Relaxed crystal structures

La2TeF4 (R-3m), relaxed in r2SCAN:
{"group": "R-3m", "cell": {"a": 4.229, "c": 24.532}, "sites": [["La", "6c", 0, 0, 0.2384], ["Te", "3a", 0, 0, 0], ["F", "6c", 0, 0, 0.4356], ["F", "6c", 0, 0, 0.1395]]}

Ag2ZnF4 (I4/mmm), relaxed in r2SCAN:
{"group": "I4/mmm", "cell": {"a": 3.977, "c": 12.126}, "sites": [["Ag", "4e", 0, 0, 0.3528], ["Zn", "2a", 0, 0, 0], ["F", "4c", 0, 0.5, 0], ["F", "4e", 0, 0, 0.1656]]}

Li2PbF4 (I-42m), relaxed in r2SCAN:
{"group": "I-42m", "cell": {"a": 5.385, "c": 6.635}, "sites": [["Li", "4d", 0, 0.5, 0.25], ["Pb", "2b", 0, 0, 0.5], ["F", "8i", 0.2309, 0.2309, 0.1973]]}

Li2PbF4 (I422), relaxed in r2SCAN:
{"group": "I422", "cell": {"a": 6.029, "c": 4.974}, "sites": [["Li", "4c", 0, 0.5, 0], ["Pb", "2a", 0, 0, 0], ["F", "8j", 0.16, 0.66, 0.25]]}

Li2SrF4 (I422), relaxed in r2SCAN:
{"group": "I422", "cell": {"a": 5.947, "c": 4.925}, "sites": [["Li", "4c", 0, 0.5, 0], ["Sr", "2a", 0, 0, 0], ["F", "8j", 0.1622, 0.6622, 0.25]]}

Y2TeF4 (R-3m), relaxed in r2SCAN:
{"group": "R-3m", "cell": {"a": 4.001, "c": 23.46}, "sites": [["Y", "6c", 0, 0, 0.2371], ["Te", "3a", 0, 0, 0], ["F", "6c", 0, 0, 0.4355], ["F", "6c", 0, 0, 0.1407]]}
